Relaxed surfaces of Lu2HfS5 (C2/m)

Miller indices refer to the conventional cell with roughly a = 13.0 Å, b = 3.7 Å, c = 9.4 Å, beta = 123.8°. A slab's termination, or an adsorbate's site, needn't be the most stable one. Unless it was free, the lattice is the bulk crystal's, which may come from another functional.

A (100) slab (3 Hf, 6 Lu and 15 S atoms), relaxed in r2SCAN+rVV10:
24
Lattice="3.7388 0 0 0 9.5324 0 0 0 29.9229" pbc="T T F"
S 0 0.534 7.725
S 1.869 3.605 8.573
Lu 1.869 8.746 8.92
S 0 6.931 9.523
Hf 0 2.21 9.587
Lu 1.869 5.326 10.543
S 1.869 0.895 10.79
S 0 3.808 11.615
S 1.869 6.536 12.95
S 0 9.513 13.936
Lu 0 4.986 14.022
S 1.869 3.344 14.961
Hf 1.869 8.11 14.961
Lu 0 1.701 15.9
S 0 6.707 15.987
S 1.869 0.151 16.973
S 0 2.88 18.308
S 1.869 5.793 19.133
Lu 1.869 1.361 19.38
Hf 0 4.477 20.336
S 0 9.289 20.4
Lu 1.869 7.474 21.003
S 1.869 3.082 21.35
S 0 6.154 22.198
